Relaxed structures: Fd-3m MgSc2S4(110) on P-4m2 CdZnTe2(100) [zincblende (110)]

1 cell of MgSc2S4(110) on 3 of CdZnTe2(100), with [1-10] along [011]; the film is strained by +3.9% and +2.1% in the plane and −2.1% along its normal. The learned potential PET-MAD placed the film on the substrate, for up to three pairs of terminations. DFT then relaxed up to 6 Å on each side of the interface, with the rest of the substrate held and the rest of the film rigid, and the same atoms of each slab alone.

The interface (15 Cd, 10 Mg, 40 S, 20 Sc, 30 Te and 15 Zn atoms), relaxed in r2SCAN+rVV10:
130
Lattice="4.4305 6.3806 0 -8.861 6.3806 0 0 0 53.76" pbc="T T F"
Te -2.219 4.465 6.836
Te 2.211 4.465 6.836
Te -2.219 10.846 6.836
Cd -4.434 5.92 7.555
Cd -0.004 5.92 7.555
Cd -4.434 12.3 7.555
Zn -2.218 3.23 9.142
Zn 2.213 3.23 9.142
Zn -2.218 9.61 9.142
Te -0.003 1.747 9.201
Te -4.434 8.128 9.201
Te -0.003 8.128 9.201
Cd 0 0 11.405
Te -2.215 4.653 11.405
Te 2.215 4.653 11.405
Cd -4.43 6.381 11.405
Cd 0 6.381 11.405
Te -2.215 11.034 11.405
Te 0 1.727 13.62
Zn -2.215 3.19 13.62
Zn 2.215 3.19 13.62
Te -4.431 8.108 13.62
Te 0 8.108 13.62
Zn -2.215 9.571 13.62
Cd 0 0 15.836
Te -2.215 4.653 15.836
Te 2.215 4.653 15.836
Cd -4.43 6.381 15.836
Cd 0 6.381 15.836
Te -2.215 11.034 15.836
Te 0 1.727 18.051
Zn -2.215 3.19 18.051
Zn 2.215 3.19 18.051
Te -4.431 8.108 18.051
Te 0 8.108 18.051
Zn -2.215 9.571 18.051
Cd 0 0 20.266
Te -2.215 4.653 20.266
Te 2.215 4.653 20.266
Cd -4.43 6.381 20.266
Cd 0 6.381 20.266
Te -2.215 11.034 20.266
Zn -2.168 9.508 22.404
Te 0.008 1.708 22.504
Zn -2.213 3.172 22.474
Zn 2.189 3.21 22.465
Te -4.438 8.126 22.463
Te 0.023 8.031 22.589
Te -2.167 11.01 24.54
Te 2.208 4.795 24.614
Te -2.215 4.653 24.687
Cd -4.424 6.398 24.674
Cd -8.754 6.415 24.799
Cd -0.063 6.474 25.011
Zn -6.764 9.223 26.275
Zn -2.106 3.086 26.821
Zn -2.062 9.691 26.829
Te -4.41 8.208 26.872
Te 0.032 1.609 27.1
Te 0.005 8.065 27.404
S -6.72 5.151 28.193
S -2.2 4.795 28.547
Sc -4.408 5.997 28.775
S 1.444 5.09 30.045
Sc -0.72 6.361 30.115
S -2.998 7.747 30.216
Mg -2.776 10.318 30.254
S -0.881 1.73 30.388
Sc -2.733 3.32 30.583
S -4.884 4.637 30.814
Mg 1.141 2.879 30.879
Sc 2.596 6.399 31.923
S 0.421 7.886 31.881
S -1.731 5.021 32.103
S -4.103 11.273 32.138
Sc -3.929 6.483 32.225
S -6.117 7.971 32.178
S -0.688 1.477 33.913
S 1.687 4.862 33.888
Sc -7.36 6.456 33.929
Mg -0.686 8.896 33.886
Sc -5.122 9.666 33.936
S -5.161 5.04 34.038
S -3.038 8.079 33.995
Mg -0.612 3.972 34.059
S -6.154 7.999 35.68
S -4.12 11.325 35.676
Sc -4.027 6.472 35.776
Sc 2.62 6.474 35.772
S -1.905 4.945 35.87
S 0.493 7.998 35.867
S -0.858 1.666 37.613
Mg 1.484 2.526 37.613
Sc -2.924 3.28 37.614
S -4.987 4.9 37.613
S 1.477 5.048 37.612
Sc -0.702 6.471 37.613
S -2.883 7.897 37.613
Mg -2.897 10.422 37.614
S -1.905 4.944 39.355
S 0.491 7.999 39.359
Sc -4.025 6.474 39.45
Sc 2.619 6.472 39.455
S -6.153 7.998 39.546
S -4.121 11.326 39.549
S -0.668 1.516 41.292
Mg -0.681 4.041 41.293
S 1.659 4.9 41.292
S -5.169 5.048 41.291
Sc -7.348 6.471 41.292
S -3.073 8.047 41.291
Mg -0.732 8.906 41.292
Sc -5.139 9.66 41.293
S -6.165 8.011 43.041
S -4.155 11.344 43.037
S -1.973 4.994 43.091
Sc -4.107 6.535 43.058
Sc 2.585 6.508 43.285
S 0.446 8.042 43.376
Mg -2.701 10.26 44.526
Sc -2.689 3.389 44.843
Sc -0.711 6.217 44.847
S -0.862 1.778 44.948
S -4.968 4.816 44.913
S -2.795 7.899 44.917
S 1.403 5.008 44.951
Mg 1.514 2.508 45.193
Sc -4.147 6.544 46.495
S -2.046 5.051 46.66
S -5.982 7.899 46.929

The strained slab of Fd-3m MgSc2S4(110) alone (10 Mg, 40 S and 20 Sc atoms), relaxed in r2SCAN+rVV10:
70
Lattice="4.4305 6.3806 0 -8.861 6.3806 0 0 0 32" pbc="T T F"
S -2.026 4.919 6.845
S -6.333 7.368 6.823
Sc -4.063 6.372 7.141
Mg 1.529 2.713 8.301
S 1.45 5.13 8.383
S -0.76 1.768 8.564
Sc -0.768 6.238 8.644
S -2.823 7.818 8.605
Sc -2.643 3.37 8.732
Mg -7.012 6.04 8.738
S -4.897 4.757 8.774
S 0.495 7.991 10.105
Sc 2.646 6.482 10.157
S -6.174 7.956 10.398
S -4.078 11.373 10.375
S -1.836 4.946 10.474
Sc -3.954 6.517 10.476
S 1.731 4.915 12.141
Mg -0.675 8.921 12.104
S -0.683 1.506 12.185
S -5.161 5.057 12.23
Sc -7.383 6.495 12.213
S -3.048 8.106 12.233
Sc -5.124 9.701 12.159
Mg -0.528 3.96 12.316
S -6.145 8.012 13.918
S -4.11 11.338 13.914
Sc -4.017 6.486 14.014
Sc 2.63 6.487 14.01
S -1.896 4.958 14.108
S 0.502 8.011 14.105
S -0.848 1.679 15.851
Mg 1.493 2.539 15.851
Sc -2.914 3.293 15.852
S -4.977 4.913 15.851
S 1.486 5.061 15.851
Sc -0.692 6.484 15.851
S -2.873 7.91 15.851
Mg -2.887 10.435 15.852
S -1.895 4.957 17.593
S 0.501 8.012 17.597
Sc -4.016 6.487 17.688
Sc 2.629 6.486 17.692
S -6.143 8.011 17.784
S -4.111 11.339 17.787
S -0.658 1.529 19.53
Mg -0.672 4.054 19.531
S 1.669 4.913 19.53
S -5.16 5.061 19.529
Sc -7.338 6.484 19.53
S -3.063 8.06 19.529
Mg -0.722 8.92 19.53
Sc -5.129 9.674 19.531
S -1.963 5.008 21.329
Sc -4.097 6.549 21.296
S -6.155 8.025 21.279
S -4.145 11.357 21.275
Sc 2.595 6.521 21.523
S 0.456 8.055 21.614
Mg -2.691 10.273 22.765
Sc -2.68 3.402 23.081
Sc -0.701 6.23 23.085
S -0.852 1.791 23.186
S -4.959 4.829 23.151
S 1.413 5.021 23.189
S -2.785 7.912 23.155
Mg 1.524 2.521 23.431
Sc -4.138 6.557 24.733
S -2.036 5.064 24.898
S -5.972 7.912 25.167

The interface (15 Cd, 10 Mg, 40 S, 20 Sc, 30 Te and 15 Zn atoms), relaxed in r2SCAN+rVV10:
130
Lattice="4.4305 6.3806 0 -8.861 6.3806 0 0 0 53.76" pbc="T T F"
Te -0.002 1.645 6.936
Te -4.432 8.025 6.936
Te -0.002 8.025 6.936
Zn -2.219 2.778 7.725
Zn -6.649 9.159 7.725
Zn -2.218 9.159 7.725
Cd 0.002 0.088 9.28
Cd -4.429 6.468 9.28
Cd 0.001 6.468 9.28
Te -2.216 4.718 9.45
Te 2.215 4.718 9.45
Te -2.216 11.098 9.45
Te 0 1.727 11.605
Zn -2.215 3.19 11.605
Zn 2.215 3.19 11.605
Te -4.431 8.108 11.605
Te 0 8.108 11.605
Zn -2.215 9.571 11.605
Cd 0 0 13.82
Te -2.215 4.653 13.82
Te 2.215 4.653 13.82
Cd -4.43 6.381 13.82
Cd 0 6.381 13.82
Te -2.215 11.034 13.82
Te 0 1.727 16.035
Zn -2.215 3.19 16.035
Zn 2.215 3.19 16.035
Te -4.431 8.108 16.035
Te 0 8.108 16.035
Zn -2.215 9.571 16.035
Cd 0 0 18.251
Te -2.215 4.653 18.251
Te 2.215 4.653 18.251
Cd -4.43 6.381 18.251
Cd 0 6.381 18.251
Te -2.215 11.034 18.251
Te 0 1.727 20.466
Zn -2.215 3.19 20.466
Zn 2.215 3.19 20.466
Te -4.431 8.108 20.466
Te 0 8.108 20.466
Zn -2.215 9.571 20.466
Cd -4.364 6.303 22.593
Te -2.154 4.615 22.693
Te 2.179 4.637 22.653
Cd 0 6.415 22.682
Cd 4.374 6.408 22.733
Te -2.227 11.091 22.685
Te -4.341 8.151 24.688
Zn -6.687 9.393 24.736
Zn -2.171 3.194 24.934
Te -0.04 8.219 24.856
Zn -2.241 9.758 24.991
Te -0.069 1.588 25.08
Cd 0.32 6.052 26.531
Cd -4.37 6.449 26.841
Te 2.255 4.219 26.988
Te -2.174 4.635 27.199
Te -6.52 4.788 27.29
Cd -4.598 12.503 27.295
S -3.95 8.486 28.527
S 0.768 7.129 28.826
Sc -1.756 7.233 28.894
Mg -3.133 3.037 29.966
S 3.923 5.816 29.966
Mg 1.573 5.01 30.063
S 1.608 2.464 30.239
Sc -3.17 10.399 30.201
S -3.064 5.808 30.442
Sc -5.192 7.468 30.468
S -1.093 9.043 30.511
Sc 0.327 1.026 31.835
S -6.479 5.732 31.808
S -1.842 2.458 32.022
S 0.206 5.756 32.117
S -4.03 8.9 32.092
Sc -1.913 7.268 32.222
Sc -0.796 4.08 33.842
Mg -5.26 4.858 33.801
S 3.622 5.907 33.769
Sc 1.438 7.269 33.827
S 1.224 2.474 33.856
S -2.896 5.68 33.935
S -0.746 8.73 33.94
Mg -5.366 9.818 33.953
S -1.829 2.428 35.589
S 0.205 5.754 35.593
Sc 0.291 0.898 35.685
Sc -1.922 7.28 35.689
S -6.442 5.755 35.78
S -4.044 8.807 35.783
S 1.435 2.324 37.526
Mg -3.053 3.331 37.528
Mg 1.428 4.846 37.526
S 3.769 5.706 37.526
S -3.066 5.856 37.526
Sc -5.247 7.282 37.526
S -0.962 8.852 37.526
Sc -3.025 10.473 37.527
S -6.44 5.754 39.272
S -4.044 8.808 39.268
Sc 0.293 0.9 39.367
Sc -1.924 7.279 39.364
S -1.828 2.427 39.462
S 0.204 5.755 39.459
S 1.253 2.472 41.205
Sc -0.81 4.092 41.206
Mg -5.217 4.846 41.205
S -2.876 5.706 41.205
S 3.58 5.856 41.205
Sc 1.399 7.282 41.205
S -0.78 8.704 41.204
Mg -5.268 9.711 41.206
S -1.795 2.409 42.95
S 0.215 5.741 42.954
Sc -1.842 7.217 42.971
S -3.976 8.758 43.004
Sc 0.327 0.864 43.198
S -6.395 5.711 43.289
Mg -3.248 3.493 44.44
S -3.154 5.853 44.83
Sc -5.238 7.536 44.76
S -0.981 8.937 44.826
Sc -3.26 10.364 44.756
S 1.509 2.364 44.864
S 3.774 5.594 44.861
Mg 1.398 4.864 45.106
Sc -1.802 7.209 46.408
S -3.903 8.702 46.573
S 0.033 5.854 46.842
